Relaxed structures from a DFT study of Au at the Σ5 (210)[001] symmetric tilt grain boundary in fcc Cu

They can include metastable forms and reference structures, such as a clean host or a free molecule. Learned potentials proposed many of the starting structures, and made any amorphous part.

A periodic cell (AuCu107), relaxed in r2SCAN:
108
Lattice="10.727 0 0 0 10.727 0 0 0 10.727" pbc="T T T"
Cu 0.008 0 0
Cu 3.567 -0.001 0
Au 7.151 0 0
Cu 1.788 1.791 0
Cu 5.315 1.835 -0.001
Cu 8.986 1.835 0
Cu 0.012 3.588 0
Cu 3.563 3.588 0
Cu 7.151 3.584 0
Cu 1.787 5.363 0
Cu 5.359 5.363 0
Cu 8.942 5.363 0
Cu 0.012 7.139 0
Cu 3.563 7.139 0
Cu 7.151 7.143 0
Cu 1.787 8.935 0
Cu 5.315 8.892 0
Cu 8.986 8.892 0.001
Cu 1.788 0 1.791
Cu 5.315 0 1.835
Cu 8.986 0 1.835
Cu 0.012 1.795 1.796
Cu 3.563 1.796 1.796
Cu 7.151 1.835 1.835
Cu 1.787 3.58 1.793
Cu 5.355 3.588 1.796
Cu 8.947 3.587 1.796
Cu 0.004 5.363 1.793
Cu 3.57 5.363 1.793
Cu 7.151 5.363 1.792
Cu 1.787 7.146 1.793
Cu 5.355 7.138 1.796
Cu 8.946 7.139 1.796
Cu 0.012 8.931 1.796
Cu 3.563 8.931 1.796
Cu 7.151 8.892 1.836
Cu 0.012 0 3.588
Cu 3.563 0 3.588
Cu 7.151 0 3.584
Cu 1.787 1.793 3.581
Cu 5.355 1.796 3.588
Cu 8.946 1.795 3.588
Cu 0.004 3.58 3.58
Cu 3.571 3.579 3.58
Cu 7.151 3.588 3.588
Cu 1.787 5.363 3.579
Cu 5.358 5.363 3.581
Cu 8.943 5.363 3.581
Cu 0.003 7.147 3.58
Cu 3.571 7.147 3.58
Cu 7.15 7.139 3.588
Cu 1.787 8.934 3.581
Cu 5.355 8.931 3.588
Cu 8.946 8.931 3.588
Cu 1.787 0 5.364
Cu 5.36 0 5.364
Cu 8.942 0 5.364
Cu 0.004 1.792 5.364
Cu 3.57 1.792 5.364
Cu 7.151 1.791 5.364
Cu 1.787 3.579 5.364
Cu 5.358 3.58 5.364
Cu 8.943 3.58 5.364
Cu 0.003 5.363 5.363
Cu 3.572 5.363 5.364
Cu 7.151 5.363 5.364
Cu 1.787 7.148 5.364
Cu 5.358 7.146 5.364
Cu 8.943 7.146 5.363
Cu 0.004 8.934 5.363
Cu 3.57 8.934 5.364
Cu 7.151 8.935 5.363
Cu 0.012 0 7.139
Cu 3.563 0 7.139
Cu 7.151 -0.001 7.143
Cu 1.787 1.792 7.146
Cu 5.355 1.795 7.139
Cu 8.946 1.796 7.139
Cu 0.004 3.58 7.147
Cu 3.571 3.58 7.147
Cu 7.151 3.588 7.139
Cu 1.787 5.363 7.148
Cu 5.358 5.363 7.146
Cu 8.943 5.364 7.146
Cu 0.003 7.147 7.147
Cu 3.571 7.147 7.147
Cu 7.151 7.139 7.139
Cu 1.787 8.934 7.146
Cu 5.355 8.931 7.139
Cu 8.946 8.931 7.139
Cu 1.787 0 8.936
Cu 5.315 -0.001 8.892
Cu 8.986 0 8.892
Cu 0.012 1.795 8.931
Cu 3.562 1.795 8.931
Cu 7.151 1.835 8.891
Cu 1.787 3.58 8.934
Cu 5.355 3.587 8.931
Cu 8.947 3.588 8.931
Cu 0.005 5.363 8.934
Cu 3.57 5.363 8.934
Cu 7.151 5.364 8.935
Cu 1.787 7.146 8.935
Cu 5.355 7.139 8.931
Cu 8.946 7.139 8.932
Cu 0.012 8.931 8.931
Cu 3.562 8.931 8.931
Cu 7.151 8.891 8.892

A periodic cell (AuCu108), relaxed in r2SCAN:
109
Lattice="10.727 0 0 0 10.727 0 0 0 10.727" pbc="T T T"
Cu 1.747 1.786 0.003
Cu 1.746 5.378 0.002
Cu 3.681 8.945 1.516
Cu 10.578 8.947 1.498
Cu 5.34 0.045 1.741
Cu 8.866 0.074 1.715
Cu 3.53 1.831 1.741
Cu 7.102 1.824 1.75
Cu 10.691 1.834 1.74
Cu 5.319 3.583 1.747
Cu 3.53 5.334 1.742
Cu 7.102 5.341 1.749
Cu 10.691 5.33 1.74
Cu 5.339 7.118 1.741
Cu 8.867 7.091 1.716
Cu 7.055 8.945 1.73
Cu 1.747 3.582 1.771
Cu 8.895 3.583 1.752
Cu 1.757 7.228 1.853
Cu 1.757 10.662 1.854
Cu 7.051 0.059 3.569
Cu 3.687 0.274 3.568
Cu 10.581 0.288 3.572
Cu 1.755 1.831 3.571
Cu 5.382 1.892 3.57
Cu 8.828 1.868 3.57
Cu 3.539 3.582 3.57
Cu 7.113 3.582 3.57
Cu 10.676 3.582 3.571
Cu 1.754 5.334 3.57
Cu 5.382 5.274 3.57
Cu 8.828 5.294 3.571
Cu 3.684 6.893 3.569
Cu 10.579 6.874 3.573
Cu 7.054 7.105 3.57
Cu 0.737 8.943 3.569
Cu 2.831 8.949 3.573
Cu 5.302 8.944 3.568
Au 8.89 8.947 3.572
Cu 1.761 7.229 5.287
Cu 1.762 10.663 5.288
Cu 5.338 0.048 5.399
Cu 8.865 0.074 5.426
Cu 3.53 1.831 5.398
Cu 7.102 1.824 5.391
Cu 10.691 1.833 5.402
Cu 1.747 3.582 5.37
Cu 5.319 3.582 5.394
Cu 8.895 3.581 5.389
Cu 3.53 5.334 5.398
Cu 7.102 5.34 5.391
Cu 10.69 5.33 5.402
Cu 5.339 7.116 5.398
Cu 8.865 7.092 5.426
Cu 7.05 8.946 5.41
Cu 3.688 8.944 5.626
Cu 10.583 8.946 5.641
Cu 1.748 1.786 7.139
Cu 1.747 5.378 7.138
Cu 3.531 0.047 7.183
Cu 7.101 0.039 7.176
Cu 10.691 0.05 7.186
Cu 5.314 1.816 7.168
Cu 8.898 1.821 7.174
Cu 3.519 3.582 7.166
Cu 7.105 3.582 7.168
Cu 10.699 3.581 7.167
Cu 5.314 5.348 7.169
Cu 8.898 5.343 7.172
Cu 3.53 7.116 7.183
Cu 7.102 7.125 7.176
Cu 10.691 7.115 7.185
Cu 1.756 8.946 7.182
Cu 5.383 8.946 7.244
Cu 8.827 8.947 7.219
Cu 1.747 0.017 8.934
Cu 5.319 0.041 8.935
Cu 8.895 0.036 8.934
Cu 3.518 1.814 8.934
Cu 7.105 1.816 8.934
Cu 10.699 1.814 8.934
Cu 1.746 3.582 8.934
Cu 5.31 3.582 8.934
Cu 8.904 3.582 8.934
Cu 7.107 5.348 8.934
Cu 10.7 5.35 8.933
Cu 3.518 5.35 8.934
Cu 1.746 7.148 8.933
Cu 5.319 7.122 8.934
Cu 8.895 7.128 8.932
Cu 3.54 8.945 8.935
Cu 7.113 8.945 8.934
Cu 10.676 8.946 8.932
Cu 5.382 8.945 10.627
Cu 8.828 8.945 10.646
Cu 3.53 0.047 10.686
Cu 7.102 0.039 10.692
Cu 10.69 0.05 10.681
Cu 5.315 1.817 10.7
Cu 8.899 1.821 10.694
Cu 3.518 3.583 10.701
Cu 7.106 3.583 10.7
Cu 10.7 3.582 10.701
Cu 5.315 5.348 10.699
Cu 8.899 5.344 10.695
Cu 3.529 7.117 10.686
Cu 7.104 7.125 10.691
Cu 10.69 7.116 10.681
Cu 1.753 8.945 10.685

A periodic cell (AuCu179), relaxed in r2SCAN with the first 30 atoms held:
180
Lattice="10.727 0 0 3.5757 7.9954 0 0 0 24.6857" pbc="T T T"
Cu 2.682 3.903 0
Cu 6.257 3.903 0
Cu 9.833 3.903 0
Cu 4.47 7.901 0
Cu 8.045 7.901 0
Cu 11.621 7.901 0
Cu 4.47 2.358 1.133
Cu 8.045 2.358 1.133
Cu 11.621 2.358 1.133
Cu 6.257 6.355 1.133
Cu 9.833 6.355 1.133
Cu 13.409 6.355 1.133
Cu 2.682 0.771 1.672
Cu 6.257 0.771 1.672
Cu 9.833 0.771 1.672
Cu 4.47 4.769 1.672
Cu 8.045 4.769 1.672
Cu 11.621 4.769 1.672
Cu 2.682 0.771 23.013
Cu 6.257 0.771 23.013
Cu 9.833 0.771 23.013
Cu 4.47 4.769 23.013
Cu 8.045 4.769 23.013
Cu 11.621 4.769 23.013
Cu 4.47 2.358 23.553
Cu 8.045 2.358 23.553
Cu 11.621 2.358 23.553
Cu 6.257 6.355 23.553
Cu 9.833 6.355 23.553
Cu 13.409 6.355 23.553
Cu 2.682 3.204 2.558
Cu 6.257 3.204 2.558
Cu 9.833 3.204 2.557
Cu 4.47 7.201 2.559
Cu 8.045 7.201 2.558
Cu 11.621 7.201 2.558
Cu 0.893 1.564 3.397
Cu 4.469 1.564 3.398
Cu 8.044 1.564 3.397
Cu 2.682 5.561 3.4
Cu 6.256 5.562 3.4
Cu 9.832 5.562 3.399
Cu 8.044 3.98 4.15
Cu 11.62 3.979 4.15
Cu 9.833 7.977 4.149
Cu 13.407 7.977 4.149
Cu 4.47 3.979 4.151
Cu 6.257 7.977 4.15
Cu 2.682 2.381 4.958
Cu 6.257 2.381 4.958
Cu 9.831 2.381 4.957
Cu 4.468 6.377 4.962
Cu 8.044 6.378 4.961
Cu 11.62 6.376 4.959
Cu 0.891 0.774 5.768
Cu 4.471 0.775 5.769
Cu 8.044 0.774 5.769
Cu 2.681 4.769 5.775
Cu 6.256 4.773 5.775
Cu 9.832 4.772 5.772
Cu 4.47 3.175 6.548
Cu 8.044 3.176 6.547
Cu 11.618 3.172 6.545
Cu 6.255 7.172 6.547
Cu 9.835 7.171 6.545
Cu 13.405 7.169 6.546
Cu 2.68 1.57 7.352
Cu 6.26 1.57 7.357
Cu 9.828 1.569 7.355
Cu 4.465 5.564 7.365
Cu 8.046 5.568 7.362
Cu 11.62 5.561 7.36
Cu 2.678 3.96 8.173
Cu 6.258 3.969 8.172
Cu 9.831 3.966 8.168
Cu 4.461 7.966 8.158
Cu 8.049 7.967 8.159
Cu 11.62 7.962 8.164
Cu 4.474 2.383 8.92
Cu 8.045 2.384 8.925
Cu 11.611 2.384 8.921
Cu 6.254 6.382 8.922
Cu 9.841 6.378 8.924
Cu 13.398 6.374 8.925
Cu 2.677 0.771 9.731
Cu 6.27 0.75 9.76
Cu 9.818 0.749 9.758
Cu 4.463 4.733 9.769
Cu 8.048 4.744 9.763
Cu 11.616 4.737 9.771
Cu 6.27 3.18 10.648
Cu 9.819 3.186 10.65
Cu 4.433 7.167 10.59
Cu 8.076 7.171 10.59
Cu 2.677 3.178 10.654
Cu 11.621 7.173 10.653
Cu 0.854 1.61 11.197
Cu 4.5 1.611 11.196
Cu 8.046 1.587 11.207
Cu 2.675 5.58 11.207
Cu 6.256 5.561 11.195
Cu 9.833 5.588 11.207
Au 2.677 0.016 12.341
Cu 6.268 0.033 12.342
Cu 9.819 0.027 12.342
Cu 4.468 4.03 12.342
Cu 8.047 4.036 12.342
Cu 11.611 4.037 12.342
Cu 0.855 1.614 13.487
Cu 4.5 1.614 13.488
Cu 8.046 1.592 13.477
Cu 2.675 5.584 13.477
Cu 6.255 5.565 13.489
Cu 9.834 5.593 13.477
Cu 2.676 3.182 14.03
Cu 6.269 3.183 14.036
Cu 9.819 3.19 14.034
Cu 11.62 7.177 14.031
Cu 4.432 7.171 14.094
Cu 8.075 7.175 14.093
Cu 6.269 0.754 14.924
Cu 9.818 0.753 14.927
Cu 4.463 4.737 14.916
Cu 8.048 4.747 14.921
Cu 11.616 4.741 14.914
Cu 2.677 0.775 14.952
Cu 4.473 2.388 15.764
Cu 8.044 2.389 15.759
Cu 11.61 2.389 15.763
Cu 6.253 6.386 15.763
Cu 9.841 6.383 15.76
Cu 13.397 6.379 15.759
Cu 2.678 3.963 16.511
Cu 6.257 3.972 16.512
Cu 9.83 3.969 16.517
Cu 4.46 7.969 16.526
Cu 8.049 7.969 16.525
Cu 11.62 7.965 16.52
Cu 2.68 1.573 17.332
Cu 6.26 1.573 17.328
Cu 9.828 1.572 17.33
Cu 4.465 5.567 17.32
Cu 8.046 5.571 17.323
Cu 11.62 5.564 17.324
Cu 4.47 3.177 18.137
Cu 8.043 3.179 18.138
Cu 11.618 3.175 18.14
Cu 6.255 7.175 18.138
Cu 9.834 7.174 18.14
Cu 13.405 7.173 18.14
Cu 0.891 0.775 18.917
Cu 4.471 0.776 18.915
Cu 8.044 0.775 18.915
Cu 2.681 4.771 18.91
Cu 6.256 4.774 18.909
Cu 9.832 4.773 18.912
Cu 2.682 2.381 19.727
Cu 6.257 2.382 19.727
Cu 9.831 2.382 19.728
Cu 4.468 6.378 19.723
Cu 8.044 6.379 19.724
Cu 11.62 6.377 19.726
Cu 4.47 3.981 20.535
Cu 8.044 3.981 20.535
Cu 11.621 3.981 20.536
Cu 6.257 7.978 20.535
Cu 9.833 7.978 20.537
Cu 13.408 7.978 20.537
Cu 0.894 1.564 21.288
Cu 4.47 1.564 21.288
Cu 8.045 1.564 21.288
Cu 2.682 5.561 21.286
Cu 6.257 5.562 21.285
Cu 9.833 5.561 21.286
Cu 2.682 3.204 22.128
Cu 6.257 3.205 22.128
Cu 9.833 3.205 22.128
Cu 4.47 7.201 22.126
Cu 8.045 7.201 22.127
Cu 11.621 7.201 22.127

A periodic cell (AuCu179), relaxed in r2SCAN with the first 30 atoms held:
180
Lattice="10.727 0 0 3.5757 7.9954 0 0 0 24.6857" pbc="T T T"
Cu 2.682 3.903 0
Cu 6.257 3.903 0
Cu 9.833 3.903 0
Cu 4.47 7.901 0
Cu 8.045 7.901 0
Cu 11.621 7.901 0
Cu 4.47 2.358 1.133
Cu 8.045 2.358 1.133
Cu 11.621 2.358 1.133
Cu 6.257 6.355 1.133
Cu 9.833 6.355 1.133
Cu 13.409 6.355 1.133
Cu 2.682 0.771 1.672
Cu 6.257 0.771 1.672
Cu 9.833 0.771 1.672
Cu 4.47 4.769 1.672
Cu 8.045 4.769 1.672
Cu 11.621 4.769 1.672
Cu 2.682 0.771 23.013
Cu 6.257 0.771 23.013
Cu 9.833 0.771 23.013
Cu 4.47 4.769 23.013
Cu 8.045 4.769 23.013
Cu 11.621 4.769 23.013
Cu 4.47 2.358 23.553
Cu 8.045 2.358 23.553
Cu 11.621 2.358 23.553
Cu 6.257 6.355 23.553
Cu 9.833 6.355 23.553
Cu 13.409 6.355 23.553
Cu 2.681 3.2 2.558
Cu 6.258 3.201 2.559
Cu 9.833 3.201 2.56
Cu 4.469 7.198 2.559
Cu 8.045 7.198 2.559
Cu 11.621 7.198 2.558
Cu 0.891 1.559 3.399
Cu 4.47 1.559 3.398
Cu 8.046 1.559 3.4
Cu 2.68 5.555 3.398
Cu 6.258 5.557 3.399
Cu 9.833 5.556 3.401
Cu 4.469 3.972 4.15
Cu 6.255 7.971 4.149
Cu 9.834 7.97 4.149
Cu 8.046 3.971 4.154
Cu 11.619 3.971 4.153
Cu 13.407 7.969 4.151
Cu 2.679 2.372 4.958
Cu 6.259 2.371 4.96
Cu 9.832 2.369 4.965
Cu 4.467 6.367 4.959
Cu 8.045 6.369 4.959
Cu 11.621 6.367 4.96
Cu 0.89 0.763 5.773
Cu 4.469 0.764 5.766
Cu 8.046 0.761 5.776
Cu 2.679 4.759 5.774
Cu 6.258 4.758 5.771
Cu 9.833 4.758 5.777
Cu 4.469 3.161 6.545
Cu 6.253 7.157 6.542
Cu 9.836 7.157 6.543
Cu 13.407 7.158 6.549
Cu 8.046 3.155 6.556
Cu 11.617 3.158 6.555
Cu 9.832 1.55 7.374
Cu 2.68 1.557 7.351
Cu 6.255 1.551 7.358
Cu 4.469 5.549 7.356
Cu 8.044 5.546 7.355
Cu 11.619 5.55 7.362
Cu 8.04 7.94 8.146
Cu 6.256 3.948 8.168
Cu 9.83 3.947 8.175
Cu 2.681 3.952 8.171
Cu 4.471 7.948 8.169
Cu 11.619 7.946 8.178
Cu 4.469 2.367 8.922
Cu 8.022 2.355 8.938
Cu 11.639 2.362 8.935
Cu 6.254 6.358 8.921
Cu 9.825 6.363 8.916
Cu 13.414 6.362 8.924
Cu 2.709 0.728 9.733
Cu 6.216 0.71 9.75
Cu 9.838 0.697 9.783
Cu 4.472 4.725 9.761
Cu 8.024 4.756 9.763
Cu 11.632 4.761 9.769
Cu 4.489 7.144 10.636
Cu 11.629 7.145 10.648
Cu 8.011 7.174 10.644
Cu 2.689 3.181 10.653
Cu 6.243 3.166 10.653
Au 9.833 3.136 10.846
Cu 1 1.49 11.212
Cu 7.941 1.487 11.213
Cu 4.457 1.586 11.208
Cu 2.706 5.59 11.209
Cu 6.244 5.571 11.213
Cu 9.811 5.675 11.224
Cu 9.843 0.047 12.34
Cu 4.467 4.038 12.348
Cu 2.699 0.022 12.356
Cu 6.219 0.03 12.353
Cu 7.957 4.107 12.408
Cu 11.702 4.128 12.403
Cu 0.897 1.642 13.474
Cu 4.464 1.61 13.478
Cu 8.039 1.633 13.475
Cu 2.708 5.633 13.483
Cu 6.228 5.623 13.488
Cu 9.829 5.618 13.495
Cu 2.697 3.213 14.047
Cu 9.831 3.219 14.024
Cu 4.469 7.227 14.037
Cu 8.035 7.194 14.042
Cu 11.624 7.209 14.012
Cu 6.235 3.205 14.05
Cu 2.678 0.778 14.913
Cu 6.256 0.768 14.907
Cu 9.83 0.783 14.903
Cu 4.466 4.779 14.933
Cu 8.031 4.774 14.922
Cu 11.631 4.781 14.919
Cu 4.467 2.408 15.757
Cu 8.042 2.412 15.751
Cu 11.618 2.416 15.751
Cu 6.25 6.413 15.762
Cu 9.834 6.409 15.759
Cu 13.408 6.417 15.757
Cu 2.681 3.992 16.517
Cu 6.253 3.991 16.518
Cu 9.832 3.992 16.503
Cu 4.465 7.994 16.511
Cu 8.043 7.988 16.508
Cu 11.62 7.989 16.503
Cu 2.679 1.59 17.319
Cu 6.258 1.589 17.316
Cu 9.83 1.592 17.315
Cu 4.466 5.592 17.327
Cu 8.043 5.589 17.321
Cu 11.621 5.589 17.321
Cu 4.468 3.192 18.136
Cu 8.045 3.193 18.131
Cu 11.618 3.193 18.132
Cu 6.256 7.193 18.136
Cu 9.833 7.192 18.133
Cu 13.406 7.193 18.135
Cu 0.891 0.79 18.909
Cu 4.47 0.79 18.907
Cu 8.044 0.79 18.906
Cu 2.68 4.787 18.912
Cu 6.257 4.788 18.91
Cu 9.832 4.787 18.906
Cu 2.68 2.392 19.722
Cu 6.258 2.393 19.72
Cu 9.831 2.392 19.721
Cu 4.468 6.392 19.725
Cu 8.045 6.391 19.723
Cu 11.619 6.39 19.723
Cu 4.47 3.989 20.533
Cu 8.045 3.989 20.532
Cu 11.619 3.989 20.533
Cu 6.258 7.988 20.534
Cu 9.833 7.988 20.533
Cu 13.407 7.987 20.534
Cu 0.893 1.57 21.285
Cu 4.47 1.57 21.284
Cu 8.045 1.57 21.284
Cu 2.681 5.568 21.285
Cu 6.258 5.568 21.285
Cu 9.833 5.567 21.284
Cu 2.682 3.207 22.125
Cu 6.258 3.207 22.125
Cu 9.833 3.207 22.126
Cu 4.47 7.205 22.127
Cu 8.045 7.205 22.126
Cu 11.62 7.205 22.127

A periodic cell (AuCu180), relaxed in r2SCAN with the first 30 atoms held:
181
Lattice="10.727 0 0 3.5757 7.9954 0 0 0 24.6857" pbc="T T T"
Cu 2.682 3.903 0
Cu 6.257 3.903 0
Cu 9.833 3.903 0
Cu 4.47 7.901 0
Cu 8.045 7.901 0
Cu 11.621 7.901 0
Cu 4.47 2.358 1.133
Cu 8.045 2.358 1.133
Cu 11.621 2.358 1.133
Cu 6.257 6.355 1.133
Cu 9.833 6.355 1.133
Cu 13.409 6.355 1.133
Cu 2.682 0.771 1.672
Cu 6.257 0.771 1.672
Cu 9.833 0.771 1.672
Cu 4.47 4.769 1.672
Cu 8.045 4.769 1.672
Cu 11.621 4.769 1.672
Cu 2.682 0.771 23.013
Cu 6.257 0.771 23.013
Cu 9.833 0.771 23.013
Cu 4.47 4.769 23.013
Cu 8.045 4.769 23.013
Cu 11.621 4.769 23.013
Cu 4.47 2.358 23.553
Cu 8.045 2.358 23.553
Cu 11.621 2.358 23.553
Cu 6.257 6.355 23.553
Cu 9.833 6.355 23.553
Cu 13.409 6.355 23.553
Cu 2.681 3.204 2.548
Cu 6.257 3.202 2.548
Cu 9.835 3.203 2.548
Cu 4.47 7.199 2.546
Cu 8.044 7.198 2.547
Cu 11.621 7.198 2.552
Cu 0.896 1.56 3.385
Cu 4.465 1.559 3.385
Cu 8.047 1.561 3.377
Cu 2.68 5.556 3.391
Cu 6.258 5.551 3.386
Cu 9.834 5.554 3.392
Cu 4.466 3.971 4.135
Cu 8.048 3.966 4.139
Cu 11.621 3.974 4.141
Cu 6.255 7.968 4.128
Cu 9.828 7.969 4.126
Cu 13.414 7.97 4.128
Cu 2.677 2.375 4.939
Cu 6.253 2.369 4.933
Cu 9.841 2.373 4.938
Cu 4.475 6.365 4.935
Cu 8.039 6.363 4.934
Cu 11.621 6.367 4.95
Cu 0.902 0.766 5.745
Cu 4.458 0.762 5.739
Cu 8.047 0.77 5.71
Cu 6.257 4.746 5.745
Cu 2.683 4.761 5.76
Cu 9.831 4.755 5.761
Cu 8.047 3.143 6.529
Cu 4.464 3.156 6.522
Cu 11.623 3.167 6.535
Cu 6.256 7.153 6.515
Cu 9.813 7.153 6.501
Cu 13.429 7.158 6.506
Cu 6.241 1.548 7.312
Cu 2.68 1.561 7.331
Cu 9.848 1.558 7.324
Cu 4.491 5.54 7.325
Cu 8.024 5.534 7.319
Cu 11.618 5.554 7.351
Cu 11.619 7.972 8.015
Cu 6.258 3.92 8.134
Cu 2.689 3.952 8.149
Cu 8.023 7.944 8.118
Cu 4.493 7.95 8.13
Cu 9.822 3.937 8.153
Cu 8.033 2.324 8.911
Cu 4.47 2.356 8.902
Cu 11.628 2.37 8.91
Cu 6.263 6.347 8.9
Cu 9.772 6.348 8.861
Cu 13.463 6.35 8.862
Cu 2.69 0.732 9.726
Cu 6.213 0.734 9.706
Cu 9.866 0.727 9.705
Cu 4.515 4.706 9.734
Cu 8.006 4.694 9.72
Cu 11.609 4.74 9.738
Cu 11.613 7.202 10.242
Cu 6.268 3.117 10.646
Cu 9.776 3.109 10.583
Cu 2.72 3.152 10.57
Cu 4.52 7.148 10.598
Cu 8.006 7.167 10.596
Cu 0.914 1.513 11.185
Cu 8.036 1.475 11.198
Cu 4.454 1.566 11.203
Cu 6.274 5.539 11.204
Cu 2.776 5.571 11.162
Cu 9.716 5.553 11.162
Cu 6.155 0.036 12.342
Cu 9.916 0.02 12.341
Cu 8.017 3.931 12.342
Au 11.61 3.87 12.343
Cu 4.502 3.985 12.343
Cu 11.604 6.438 12.342
Cu 6.271 7.978 12.342
Cu 0.913 1.515 13.499
Cu 8.036 1.479 13.486
Cu 4.455 1.57 13.483
Cu 6.275 5.542 13.481
Cu 2.774 5.573 13.523
Cu 9.716 5.556 13.523
Cu 6.268 3.121 14.039
Cu 9.775 3.113 14.101
Cu 2.719 3.153 14.115
Cu 4.519 7.15 14.085
Cu 8.005 7.169 14.088
Cu 11.611 7.204 14.441
Cu 11.608 4.743 14.947
Cu 2.69 0.734 14.958
Cu 6.213 0.737 14.979
Cu 9.865 0.729 14.978
Cu 4.514 4.708 14.95
Cu 8.006 4.696 14.965
Cu 8.032 2.327 15.774
Cu 4.469 2.36 15.783
Cu 11.626 2.373 15.774
Cu 6.262 6.351 15.784
Cu 9.771 6.352 15.824
Cu 13.461 6.353 15.822
Cu 6.257 3.922 16.55
Cu 9.821 3.938 16.532
Cu 2.688 3.955 16.535
Cu 8.023 7.946 16.566
Cu 4.492 7.952 16.553
Cu 11.618 7.973 16.669
Cu 11.617 5.556 17.335
Cu 2.68 1.563 17.353
Cu 6.241 1.55 17.372
Cu 9.847 1.559 17.361
Cu 4.491 5.542 17.359
Cu 8.024 5.536 17.366
Cu 8.046 3.145 18.156
Cu 4.463 3.158 18.163
Cu 11.623 3.169 18.15
Cu 6.255 7.155 18.17
Cu 9.813 7.155 18.185
Cu 13.428 7.16 18.179
Cu 0.902 0.767 18.939
Cu 4.457 0.763 18.945
Cu 6.257 4.747 18.94
Cu 2.682 4.762 18.925
Cu 9.831 4.755 18.924
Cu 8.047 0.771 18.975
Cu 2.677 2.375 19.746
Cu 9.841 2.373 19.746
Cu 4.474 6.365 19.75
Cu 11.621 6.368 19.736
Cu 6.252 2.369 19.751
Cu 8.039 6.363 19.751
Cu 8.048 3.967 20.547
Cu 11.621 3.975 20.544
Cu 4.466 3.972 20.551
Cu 6.255 7.969 20.557
Cu 9.828 7.97 20.56
Cu 13.415 7.971 20.557
Cu 0.896 1.559 21.301
Cu 4.465 1.559 21.3
Cu 8.048 1.56 21.308
Cu 2.68 5.555 21.294
Cu 6.258 5.551 21.3
Cu 9.834 5.554 21.294
Cu 2.68 3.204 22.137
Cu 6.257 3.201 22.137
Cu 9.835 3.203 22.136
Cu 4.47 7.198 22.139
Cu 8.044 7.198 22.139
Cu 11.622 7.198 22.134
